Relaxed structures: C2/c Y2MoO6(010) on P21/c La2Si2O7(011)

1 cell of Y2MoO6(010) on 1 of La2Si2O7(011), with [001] along [100]; the film is strained by +2.2% and +1.3% in the plane and −1.0% along its normal. The learned potential PET-MAD placed the film on the substrate, for up to three pairs of terminations. DFT then relaxed up to 6 Å on each side of the interface, with the rest of the substrate held and the rest of the film rigid, and the same atoms of each slab alone.

The interface (24 La, 16 Mo, 180 O, 24 Si and 32 Y atoms), relaxed in r2SCAN+rVV10:
276
Lattice="5.4243 0 0 -0.0936 15.7818 0 0 0 57.6" pbc="T T F"
La 4.159 8.813 6.967
La 4.361 2.788 7.173
O 2.598 10.458 7.184
O 1.254 2.454 7.4
O -0.059 10.707 7.543
O 0.51 7.665 7.626
O 4.003 0.796 7.785
La 3.93 12.674 8.176
Si 1.398 10.665 8.277
O 2.923 4.249 8.371
O 0.158 4.462 8.443
O 3.037 7.548 8.491
Si 1.486 3.535 8.576
Si 1.482 7.847 8.917
O 5.3 14.545 8.851
O 1.75 12.05 9.009
Si 4.056 15.571 9.033
O 2.789 14.564 9.166
O 1.398 9.43 9.347
La 4.201 5.778 9.818
O 1.453 2.929 10.118
O 0.997 6.945 10.15
O 4.534 12.316 10.263
O 4.272 0.711 10.381
La 1.281 13.653 10.757
O 3.96 10.018 11.337
Si 1.524 3.777 11.505
O 2.748 4.847 11.503
O 3.736 7.356 11.59
Si 4.138 11.605 11.65
O 0.158 4.639 11.784
Si 4.211 0.273 11.932
Si 3.972 8.756 12.327
O 2.79 12.223 12.316
O -0.082 15.005 12.281
O 2.753 15.262 12.358
La 1.401 6.818 12.482
O -0.044 11.924 12.647
O 1.871 2.879 12.796
O 4.497 1.539 12.887
O 5.337 8.669 13.222
O 2.748 8.839 13.43
La 4.075 3.812 13.621
La 1.358 0.878 13.78
La 4.066 13.662 14.054
La 1.349 10.728 14.214
O 2.677 5.701 14.405
O 0.087 5.87 14.612
O 0.927 13.001 14.948
O 3.553 11.661 15.039
O 0.044 2.616 15.188
La 4.023 7.722 15.353
O 2.634 2.317 15.519
Si 1.452 5.784 15.508
O 2.578 15.059 15.477
O -0.011 15.317 15.553
Si 1.214 14.267 15.902
O 5.299 9.881 16.01
Si 1.278 2.92 16.201
O 1.738 7.153 16.308
Si 3.943 10.743 16.304
O 2.71 9.691 16.413
O 1.448 4.509 16.509
La 4.108 0.986 16.993
O 0.888 2.108 17.536
O 1.217 13.835 17.465
O 4.537 7.585 17.579
O 4.113 11.64 17.65
La 1.317 8.707 18.122
O 3.976 5.184 18.605
O 2.715 0.002 18.701
O 3.686 2.54 18.807
Si 1.388 14.732 18.811
Si 4.147 6.773 18.914
O 0.031 15.594 19.105
Si 4.117 11.208 19.213
Si 3.973 3.909 19.607
O 2.79 7.377 19.596
O 5.342 10.158 19.562
O 2.753 10.415 19.638
La 1.401 1.971 19.762
O 5.38 7.077 19.927
O 1.778 13.814 20.076
O 4.404 12.474 20.167
O 5.337 3.823 20.502
O 2.748 3.993 20.71
La 3.982 14.747 20.901
La 1.264 11.813 21.06
La 4.066 8.816 21.334
La 1.349 5.881 21.494
O 2.677 0.854 21.685
O 0.087 1.024 21.892
O 0.927 8.154 22.228
O 3.553 6.814 22.319
O -0.049 13.551 22.468
La 4.023 2.875 22.633
Si 1.449 0.94 22.76
O 2.578 10.213 22.757
O -0.017 10.468 22.835
O 2.541 13.291 22.81
Si 1.215 9.431 23.179
O 5.259 5.012 23.284
O 1.685 2.391 23.412
Si 1.183 13.883 23.49
O 2.761 4.791 23.625
Si 3.924 5.928 23.618
O 1.37 15.49 23.781
La 4.045 11.938 24.422
O 1.241 8.944 24.72
O 0.812 13.193 24.879
O 4.087 6.706 25.043
La 1.112 3.922 25.19
O 5.036 1.847 25.824
O 2.475 11.092 25.88
Si 1.349 9.946 26.021
O -0.027 10.794 26.2
O 2.468 2.455 26.324
O 2.344 5.415 26.491
Si 3.845 5.969 26.545
O 4.029 13.396 26.562
O 5.061 4.933 26.67
Si 3.76 1.629 26.762
O 3.149 0.07 26.96
La 1.007 12.716 27.143
O 1.675 8.995 27.26
La 1.03 6.991 27.624
Si 3.804 14.53 27.671
O 4.011 6.968 27.827
La 1.05 1.484 27.947
O 5.24 15.117 28.227
O 4.125 2.007 28.334
O 2.795 13.865 28.815
O 0.046 12.724 29.395
O 0.844 3.542 29.477
O 2.143 5.897 29.547
O 0.227 8.397 29.556
O 2.042 10.581 29.693
O 1.981 0.686 29.775
Y 3.687 12.213 30.348
Y 0.941 14.553 30.268
Y 3.735 1.601 30.507
Y 3.914 7.071 30.59
Mo 1.471 4.664 30.658
Mo 1.044 9.508 30.658
O 5.189 10.598 31.343
O 4.94 0.013 31.431
O 2.6 3.394 31.419
O 5.374 5.347 31.379
O 2.388 8.566 31.492
O 2.499 13.637 31.664
O 2.634 5.854 32.032
O 5.143 8.104 32.075
O 5.337 13.173 32.186
O 2.35 0.771 32.332
O 5.185 2.585 32.264
O 2.528 11.215 32.338
Mo 1.321 12.403 33.037
Mo 1.002 1.609 33.128
Y 3.785 14.822 33.051
Y 3.695 4.371 33.313
Y 4.082 9.614 33.303
Y 1.183 7.026 33.395
O 0.49 11.146 34.018
O 1.8 2.87 34.091
O 0.29 0.366 34.191
O 1.956 13.585 34.227
O 5.199 5.543 34.336
O 2.589 8.446 34.377
O 2.48 5.547 34.785
O 5.304 8.427 34.801
O 3.063 0.402 34.875
O 4.683 13.598 34.875
O 4.544 2.817 35.126
O 3.199 11.18 35.123
Y 3.875 7.001 35.747
Y 0.975 4.365 35.835
Y 1.348 9.635 35.838
Mo 3.705 1.554 36.088
Mo 4.036 12.445 36.084
Y 1.114 14.891 36.051
O 2.458 2.679 36.795
O 5.283 11.322 36.794
O 5.085 0.805 36.987
O 2.656 13.194 36.984
O 5.311 5.875 37.144
O 2.437 8.126 37.147
O 2.48 0.237 37.437
O 5.265 13.765 37.437
O 2.702 5.297 37.597
O 5.043 8.706 37.595
O 5.329 3.431 37.786
O 2.413 10.572 37.787
Mo 4.082 4.552 38.497
Y 1.16 6.998 38.531
Mo 3.659 9.446 38.495
Y 1.393 1.746 38.745
Y 0.927 12.256 38.742
Y 3.826 14.893 38.831
O 3.244 3.288 39.459
O 4.496 10.712 39.457
O 4.729 5.708 39.704
O 3.018 8.292 39.705
O 5.34 0.549 39.808
O 2.407 13.453 39.806
O 2.628 0.548 40.208
O 5.119 13.452 40.211
O 2.017 5.707 40.311
O 0.304 8.293 40.311
O 0.533 3.289 40.559
O 1.785 10.708 40.561
Y 1.116 14.892 41.183
Y 4.107 1.744 41.273
Y 3.64 12.256 41.271
Mo 1.371 4.554 41.52
Y 3.873 7 41.486
Mo 0.946 9.445 41.523
O 2.617 3.431 42.229
O 5.123 10.57 42.23
O -0.01 5.303 42.42
O 2.326 8.696 42.422
O 5.196 0.235 42.582
O 2.551 13.766 42.58
O 2.599 5.874 42.872
O 5.145 8.128 42.872
O 2.377 0.815 43.03
O -0.057 13.188 43.032
O 5.172 2.681 43.222
O 2.57 11.322 43.221
Mo 0.994 1.555 43.931
Mo 1.323 12.443 43.933
Y 3.825 14.889 43.966
Y 3.686 4.365 44.178
Y 4.059 9.637 44.181
Y 1.161 7.002 44.267
O 1.831 2.821 44.892
O 0.485 11.179 44.894
O 0.352 0.401 45.141
O 1.97 13.598 45.14
O 5.166 5.562 45.242
O 2.581 8.44 45.244
O 2.459 5.552 45.667
O 5.288 8.449 45.666
O 3.04 0.384 45.816
O 4.706 13.617 45.817
O 4.53 2.835 45.982
O 3.215 11.167 45.981
Y 0.956 4.386 46.714
Y 3.874 7 46.661
Y 1.364 9.614 46.718
Mo 3.684 1.604 46.955
Mo 4.062 12.397 46.954
Y 1.114 14.893 46.958
O 2.422 2.708 47.635
O 5.325 11.3 47.637
O 5.069 0.779 47.798
O 2.678 13.223 47.8
O 5.345 5.856 47.978
O 2.406 8.148 47.978
O 2.435 0.279 48.435
O 5.319 13.73 48.439
O 2.696 5.459 48.586
O 5.055 8.546 48.588
O 5.182 3.341 48.699
O 2.566 10.661 48.696
Y 1.163 7.002 49.3
Y 1.113 1.714 49.523
Mo 3.998 4.515 49.476
Mo 3.745 9.481 49.476
Y 1.221 12.297 49.52
Y 3.831 14.896 49.634
O 2.953 3.412 50.357
O 4.785 10.582 50.363
O 5.272 0.496 50.546
O 2.482 13.517 50.545
O 4.87 5.529 50.603
O 2.869 8.466 50.602

The strained slab of C2/c Y2MoO6(010) alone (16 Mo, 96 O and 32 Y atoms), relaxed in r2SCAN+rVV10:
144
Lattice="5.4243 0 0 -0.0936 15.7818 0 0 0 34.56" pbc="T T F"
O 2.188 5.558 6.714
O 0.114 8.444 6.714
O 2.549 0.514 6.765
O 5.201 13.508 6.767
O 0.264 3.453 6.962
O 2.039 10.547 6.956
Y 1.117 14.903 7.66
Y 3.817 1.729 7.762
Mo 1.311 4.551 7.844
Mo 0.995 9.454 7.841
Y 3.933 12.293 7.762
Y 3.867 7.005 7.992
O 2.479 3.345 8.611
O 5.256 10.664 8.61
O -0.009 5.491 8.717
O 2.315 8.515 8.717
O 5.148 0.292 8.859
O 2.6 13.726 8.858
O 2.622 5.843 9.319
O 5.109 8.166 9.32
O 2.352 0.777 9.498
O -0.032 13.236 9.497
O 5.131 2.714 9.654
O 2.61 11.302 9.65
Mo 0.963 1.603 10.333
Mo 1.355 12.411 10.333
Y 3.825 14.899 10.326
Y 3.66 4.379 10.585
Y 1.158 7.008 10.626
Y 4.08 9.636 10.585
O 1.81 2.835 11.306
O 0.507 11.179 11.306
O 0.318 0.386 11.475
O 2 13.628 11.474
O 5.166 5.557 11.619
O 2.575 8.458 11.62
O 3.06 0.409 12.142
O 2.451 5.566 12.064
O 5.291 8.45 12.063
O 4.68 13.605 12.142
O 4.541 2.824 12.392
O 3.196 11.187 12.39
Y 3.873 7.008 13.014
Y 0.972 4.372 13.102
Y 1.346 9.642 13.104
Y 1.111 14.898 13.317
Mo 3.702 1.561 13.354
Mo 4.034 12.452 13.351
O 2.456 2.686 14.061
O 5.28 11.329 14.061
O 5.083 0.812 14.254
O 2.653 13.201 14.251
O 5.308 5.882 14.411
O 2.434 8.133 14.414
O 2.478 0.244 14.704
O 5.262 13.772 14.703
O 2.699 5.304 14.863
O 5.04 8.713 14.862
O 5.327 3.438 15.053
O 2.41 10.579 15.053
Mo 4.08 4.559 15.764
Y 1.157 7.005 15.797
Mo 3.657 9.453 15.762
Y 1.391 1.753 16.012
Y 0.925 12.263 16.009
Y 3.824 14.9 16.098
O 3.241 3.295 16.726
O 4.494 10.719 16.724
O 4.726 5.715 16.971
O 3.015 8.299 16.972
O 5.337 0.556 17.075
O 2.404 13.46 17.073
O 2.626 0.555 17.475
O 5.117 13.459 17.478
O 2.015 5.714 17.577
O 0.301 8.3 17.577
O 0.531 3.296 17.826
O 1.782 10.715 17.828
Y 1.114 14.899 18.449
Y 4.105 1.751 18.54
Y 3.637 12.263 18.538
Mo 1.368 4.561 18.786
Y 3.87 7.007 18.753
Mo 0.943 9.452 18.79
O 2.615 3.438 19.496
O 5.121 10.577 19.497
O -0.012 5.31 19.686
O 2.324 8.703 19.689
O 5.193 0.242 19.849
O 2.549 13.773 19.846
O 2.597 5.881 20.139
O 5.143 8.135 20.139
O 2.375 0.822 20.297
O -0.06 13.195 20.299
O 5.169 2.688 20.489
O 2.568 11.329 20.488
Mo 0.992 1.562 21.197
Mo 1.321 12.45 21.199
Y 3.823 14.896 21.233
Y 3.684 4.372 21.445
Y 4.056 9.644 21.447
Y 1.159 7.009 21.534
O 1.828 2.828 22.159
O 0.482 11.186 22.161
O 0.35 0.408 22.407
O 1.967 13.605 22.406
O 5.163 5.569 22.508
O 2.578 8.447 22.51
O 2.456 5.558 22.934
O 5.286 8.456 22.932
O 3.038 0.391 23.082
O 4.704 13.624 23.083
O 4.527 2.842 23.248
O 3.213 11.174 23.247
Y 3.872 7.007 23.928
Y 0.954 4.392 23.981
Y 1.361 9.621 23.985
Mo 3.681 1.611 24.222
Mo 4.059 12.404 24.221
Y 1.112 14.9 24.224
O 2.42 2.715 24.902
O 5.323 11.306 24.904
O 5.067 0.786 25.065
O 2.676 13.23 25.066
O 5.343 5.863 25.245
O 2.404 8.155 25.245
O 2.432 0.286 25.702
O 5.316 13.736 25.705
O 2.693 5.466 25.853
O 5.053 8.552 25.855
O 5.18 3.348 25.965
O 2.563 10.668 25.963
Y 1.16 7.009 26.566
Mo 3.996 4.522 26.743
Mo 3.743 9.488 26.743
Y 1.111 1.721 26.789
Y 1.219 12.304 26.787
Y 3.828 14.903 26.901
O 2.951 3.418 27.623
O 4.782 10.588 27.629
O 5.269 0.503 27.812
O 2.479 13.524 27.812
O 4.867 5.536 27.87
O 2.867 8.473 27.868

The interface (24 La, 16 Mo, 180 O, 24 Si and 32 Y atoms), relaxed in r2SCAN+rVV10:
276
Lattice="5.4243 0 0 -0.0936 15.7818 0 0 0 57.6" pbc="T T F"
La 4.159 8.813 6.906
La 4.361 2.788 7.112
O 2.598 10.458 7.123
O 1.254 2.454 7.339
O -0.059 10.707 7.482
O 0.51 7.665 7.565
O 4.003 0.796 7.725
La 3.93 12.674 8.115
Si 1.398 10.665 8.216
O 2.923 4.249 8.31
O 0.158 4.462 8.382
O 3.037 7.548 8.43
Si 1.486 3.535 8.515
O 5.3 14.545 8.79
Si 1.482 7.847 8.856
O 1.75 12.05 8.948
Si 4.056 15.571 8.972
O 2.789 14.564 9.105
O 1.398 9.43 9.286
La 4.201 5.778 9.757
O 1.453 2.929 10.057
O 0.997 6.945 10.089
O 4.534 12.316 10.202
O 4.272 0.711 10.32
La 1.281 13.653 10.696
O 3.96 10.018 11.276
Si 1.524 3.777 11.444
O 2.748 4.847 11.442
O 3.736 7.356 11.529
Si 4.138 11.605 11.589
O 0.158 4.639 11.723
Si 4.211 0.273 11.871
O -0.082 15.005 12.221
Si 3.972 8.756 12.266
O 2.79 12.223 12.255
O 2.753 15.262 12.297
La 1.401 6.818 12.421
O -0.044 11.924 12.586
O 1.871 2.879 12.735
O 4.497 1.539 12.826
O 5.337 8.669 13.161
O 2.748 8.839 13.369
La 4.075 3.812 13.56
La 1.358 0.878 13.72
La 4.066 13.662 13.993
La 1.349 10.728 14.153
O 2.677 5.701 14.344
O 0.087 5.87 14.551
O 0.927 13.001 14.887
O 3.553 11.661 14.978
O 0.044 2.616 15.127
La 4.023 7.722 15.292
Si 1.452 5.784 15.447
O 2.578 15.059 15.416
O 2.634 2.317 15.458
O -0.011 15.317 15.492
Si 1.214 14.267 15.841
O 5.299 9.881 15.949
Si 1.278 2.92 16.14
O 1.738 7.153 16.247
Si 3.943 10.743 16.243
O 1.448 4.509 16.448
O 2.71 9.691 16.352
La 4.108 0.986 16.932
O 1.217 13.835 17.404
O 0.888 2.108 17.475
O 4.537 7.585 17.518
O 4.113 11.64 17.589
La 1.317 8.707 18.061
O 3.976 5.184 18.544
O 2.715 0.002 18.64
O 3.686 2.54 18.746
Si 1.388 14.732 18.75
Si 4.147 6.773 18.853
O 0.031 15.594 19.044
Si 4.117 11.208 19.152
Si 3.973 3.909 19.546
O 2.79 7.377 19.535
O 5.342 10.158 19.501
O 2.753 10.415 19.577
La 1.401 1.971 19.701
O 5.38 7.077 19.866
O 1.778 13.814 20.015
O 4.404 12.474 20.106
O 5.337 3.823 20.441
O 2.748 3.993 20.649
La 3.982 14.747 20.84
La 1.264 11.813 21
La 4.066 8.816 21.273
La 1.349 5.881 21.433
O 2.677 0.854 21.624
O 0.087 1.024 21.831
O 0.927 8.154 22.167
O 3.553 6.814 22.258
O -0.049 13.551 22.407
La 4.023 2.875 22.572
Si 1.452 0.947 22.721
O 2.578 10.213 22.696
O 0.005 10.434 22.741
O 2.529 13.326 22.685
Si 1.23 9.408 23.131
O 5.285 5.063 23.281
Si 1.188 13.877 23.426
O 1.726 2.36 23.458
O 2.787 4.794 23.602
Si 3.926 5.961 23.574
O 1.338 15.492 23.754
La 4.09 11.937 24.182
O 1.244 8.881 24.68
O 0.745 13.102 24.739
O 3.998 6.846 24.944
La 1.138 4.09 25.241
O 2.589 10.987 25.635
O 5.053 2.183 25.688
O 3.303 13.725 25.716
Si 1.376 9.964 25.913
O 0.039 10.858 26.024
O 2.249 5.668 26.487
Si 3.758 6.191 26.476
O 4.971 5.153 26.608
O 2.515 2.723 26.681
O 3.478 0.381 26.76
Si 3.931 2.016 26.834
La 1.436 12.646 26.924
O 0.086 14.641 26.938
Si 3.905 14.579 26.902
La 1.131 0.858 27.31
O 1.696 9.271 27.334
La 0.91 7.249 27.685
O 3.892 7.223 27.747
O 4.677 2.088 28.286
O 3.293 14 28.305
O 0.536 12.169 29.107
O 2.305 1.441 29.413
O 0.256 4.249 29.373
O 0.148 8.587 29.512
O 0.483 15.189 29.559
O 2.001 6.286 29.685
Y 4.524 13.393 30.066
Y 3.787 7.747 30.153
Y 0.964 10.385 30.256
Y 4.137 2.63 30.418
Mo 1.648 0.331 30.65
Mo 1.077 5.071 30.646
O 2.848 9.493 31.102
O 2.68 14.801 31.191
O 2.591 4.208 31.289
O 5.306 6.323 31.365
O 0.225 1.15 31.499
O 5.043 11.693 31.587
O 2.829 1.471 31.939
O 5.383 3.817 31.908
O 2.221 12.07 31.997
O 0.09 8.922 32.134
O 2.616 6.974 32.223
O 5.265 14.148 32.154
Y 3.829 10.446 32.858
Mo 0.927 12.861 32.92
Mo 1.282 7.897 32.992
Y 4.116 5.162 33.174
Y 3.687 15.639 33.204
Y 1.229 2.499 33.286
O 1.808 14.111 33.881
O 0.499 6.658 33.989
O 2.054 9.122 34.034
O 0.297 11.677 34.116
O 2.632 3.974 34.221
O 5.232 1.064 34.267
O 2.513 1.062 34.647
O 5.338 3.938 34.641
O 4.738 9.096 34.736
O 3.024 11.682 34.736
O 3.257 6.681 34.987
O 4.508 14.1 34.984
Y 3.926 2.497 35.608
Y 1.402 5.133 35.696
Y 0.935 15.645 35.699
Mo 4.096 7.944 35.949
Y 1.169 10.389 35.912
Mo 3.671 12.835 35.945
O 5.343 6.819 36.656
O 2.425 13.958 36.655
O 2.715 8.694 36.848
O 5.052 12.086 36.845
O 5.364 1.372 37.008
O 2.49 3.623 37.005
O 5.321 9.261 37.298
O 2.442 11.515 37.298
O 2.758 0.793 37.456
O 5.099 4.201 37.457
O 2.471 6.067 37.647
O 5.294 14.708 37.647
Mo 4.141 0.052 38.356
Y 1.217 2.5 38.391
Mo 3.719 4.946 38.358
Y 0.983 7.752 38.606
Y 1.356 13.024 38.603
Y 3.881 10.387 38.692
O 4.557 6.21 39.32
O 3.211 14.568 39.318
O 4.783 1.206 39.566
O 3.072 3.791 39.565
O 2.461 8.949 39.669
O 5.301 11.827 39.667
O 5.173 8.95 40.069
O 2.588 11.828 40.072
O 2.073 1.205 40.172
O 0.359 3.791 40.172
O 1.843 6.209 40.42
O 0.498 14.572 40.422
Y 1.167 10.388 41.044
Y 3.694 7.754 41.134
Y 4.067 13.024 41.132
Y 3.928 2.498 41.347
Mo 1.431 0.053 41.384
Mo 1.006 4.944 41.38
O 5.184 6.067 42.09
O 2.584 14.71 42.091
O 0.05 0.803 42.283
O 2.386 4.195 42.281
O 2.605 9.263 42.443
O 5.156 11.514 42.441
O 2.655 1.371 42.733
O 5.201 3.624 42.733
O -0.001 8.684 42.891
O 2.34 12.092 42.893
O 2.629 6.818 43.083
O 5.137 13.958 43.082
Mo 1.382 7.943 43.791
Y 3.882 10.391 43.827
Mo 0.96 12.837 43.794
Y 4.115 5.133 44.039
Y 3.649 15.643 44.041
Y 1.215 2.496 44.128
O 0.546 6.677 44.753
O 1.798 14.101 44.755
O 2.024 9.097 45.002
O 0.313 11.682 45
O 5.22 1.058 45.105
O 2.635 3.937 45.102
O 2.526 1.047 45.538
O 5.359 3.96 45.523
O 2.996 11.681 45.587
O 4.699 9.111 45.697
O 4.545 14.102 45.844
O 3.227 6.707 45.863
Y 3.972 2.503 46.516
Y 1.427 5.175 46.537
Y 0.948 15.616 46.544
Y 1.048 10.389 46.808
Mo 3.64 12.854 46.774
Mo 4.026 7.946 46.877
O 5.335 6.812 47.462
O 2.587 14.141 47.575
O 2.595 8.81 47.663
O 4.894 12.032 47.702
O 0.203 1.431 47.825
O 2.663 3.861 47.817
O 2.238 11.665 48.109
O 5.172 9.224 48.323
O 3.123 1.253 48.467
O 5.277 4.153 48.468
O 2.714 6.316 48.548
O 0.062 14.783 48.739
Y 1.466 2.65 49.16
Mo 4.484 0.335 49.349
Mo 3.886 5.074 49.263
Y 1.097 7.739 49.333
Y 3.482 10.398 49.498
Y 1.92 13.368 49.59
O 4.892 6.2 50.191
O 3.235 15.152 50.284
O 3.02 4.076 50.414
O 2.152 9.088 50.426
O 5.385 1.345 50.475
O 3.222 12.185 50.578

The strained slab of C2/c Y2MoO6(010) alone (16 Mo, 96 O and 32 Y atoms), relaxed in r2SCAN+rVV10:
144
Lattice="5.4243 0 0 -0.0936 15.7818 0 0 0 34.56" pbc="T T F"
O 0.606 12.28 6.628
O 2.709 1.431 6.698
O 0.345 4.127 6.764
O 4.885 9.186 6.767
O 0.565 15.234 6.881
O 2.198 6.263 6.988
Y 4.68 13.45 7.547
Y 0.811 10.478 7.678
Mo 1.811 0.411 7.817
Y 3.841 7.808 7.816
Mo 1.2 5.132 7.914
Y 4.213 2.713 7.996
O 2.812 14.861 8.427
O 0.011 6.372 8.619
O 0.447 1.331 8.697
O 2.599 4.215 8.7
O 2.484 9.284 8.845
O 4.958 11.743 9.052
O 2.953 1.505 9.341
O -0.015 3.925 9.354
O 2.186 12.082 9.441
O 5.338 8.876 9.506
O 5.324 14.209 9.579
O 2.653 6.882 9.698
Mo 1.346 8.016 10.289
Y 3.784 10.457 10.339
Mo 0.944 12.914 10.377
Y 1.293 2.564 10.64
Y 4.172 5.241 10.616
Y 3.687 15.678 10.607
O 0.547 6.769 11.296
O 1.859 14.158 11.302
O 2.016 9.179 11.468
O 5.27 1.109 11.613
O 2.682 4.028 11.633
O 0.297 11.739 11.567
O 2.544 1.112 12.059
O 5.383 3.99 12.077
O 4.76 9.164 12.147
O 3.046 11.75 12.147
O 3.279 6.749 12.398
O 4.53 14.168 12.395
Y 3.947 2.565 13.019
Y 1.424 5.201 13.107
Y 0.956 15.713 13.11
Y 1.191 10.457 13.323
Mo 4.118 8.012 13.36
Mo 3.693 12.903 13.356
O 5.364 6.887 14.067
O 2.446 14.026 14.066
O 2.737 8.761 14.259
O 5.073 12.154 14.256
O 5.386 1.44 14.419
O 2.512 3.691 14.416
O 5.342 9.329 14.709
O 2.464 11.583 14.709
O 2.78 0.86 14.867
O 5.121 4.269 14.868
O 2.493 6.135 15.058
O 5.316 14.776 15.059
Mo 4.163 0.12 15.767
Y 1.238 2.568 15.803
Mo 3.74 5.014 15.769
Y 1.005 7.82 16.017
Y 1.377 13.092 16.014
Y 3.902 10.455 16.103
O 4.579 6.278 16.731
O 3.233 14.636 16.729
O 4.805 1.274 16.977
O 3.094 3.859 16.976
O 2.483 9.017 17.08
O 5.322 11.895 17.078
O 5.194 9.018 17.48
O 2.609 11.895 17.483
O 2.094 1.273 17.583
O 0.381 3.859 17.583
O 1.865 6.277 17.831
O 0.52 14.64 17.833
Y 3.715 7.822 18.545
Y 1.188 10.456 18.455
Y 4.089 13.092 18.543
Mo 1.452 0.121 18.795
Y 3.95 2.566 18.758
Mo 1.027 5.012 18.791
O 5.205 6.135 19.501
O 2.605 14.778 19.502
O 0.072 0.87 19.694
O 2.408 4.263 19.692
O 2.627 9.331 19.854
O 5.177 11.582 19.852
O 2.677 1.438 20.144
O 5.223 3.692 20.144
O 0.021 8.751 20.302
O 2.362 12.16 20.304
O 2.651 6.886 20.494
O 5.158 14.026 20.493
Mo 1.404 8.011 21.203
Y 3.904 10.459 21.238
Mo 0.981 12.905 21.204
Y 4.136 5.201 21.45
Y 1.237 2.564 21.539
Y 3.67 15.711 21.453
O 0.567 6.745 22.164
O 1.82 14.169 22.166
O 2.046 9.165 22.413
O 0.335 11.75 22.411
O 5.242 1.126 22.516
O 2.657 4.004 22.514
O 2.548 1.115 22.95
O 5.381 4.028 22.934
O 3.017 11.749 22.998
O 4.72 9.179 23.108
O 3.249 6.775 23.274
O 4.567 14.17 23.255
Y 3.994 2.571 23.927
Y 1.448 5.243 23.948
Y 0.969 15.683 23.955
Y 1.07 10.457 24.219
Mo 3.661 12.922 24.185
Mo 4.048 8.014 24.288
O 5.356 6.88 24.873
O 2.608 14.209 24.986
O 2.617 8.878 25.074
O 4.916 12.1 25.113
O 0.225 1.499 25.236
O 2.684 3.929 25.228
O 2.259 11.733 25.52
O 5.194 9.292 25.734
O 3.144 1.32 25.878
O 5.299 4.221 25.879
O 2.735 6.384 25.959
O 0.084 14.851 26.15
Y 1.488 2.718 26.571
Mo 3.908 5.142 26.674
Y 1.119 7.807 26.744
Mo 4.506 0.403 26.761
Y 3.503 10.466 26.909
Y 1.941 13.436 27.001
O 4.914 6.268 27.602
O 3.257 15.22 27.695
O 3.041 4.144 27.826
O 2.174 9.156 27.837
O 5.407 1.413 27.886
O 3.243 12.253 27.99
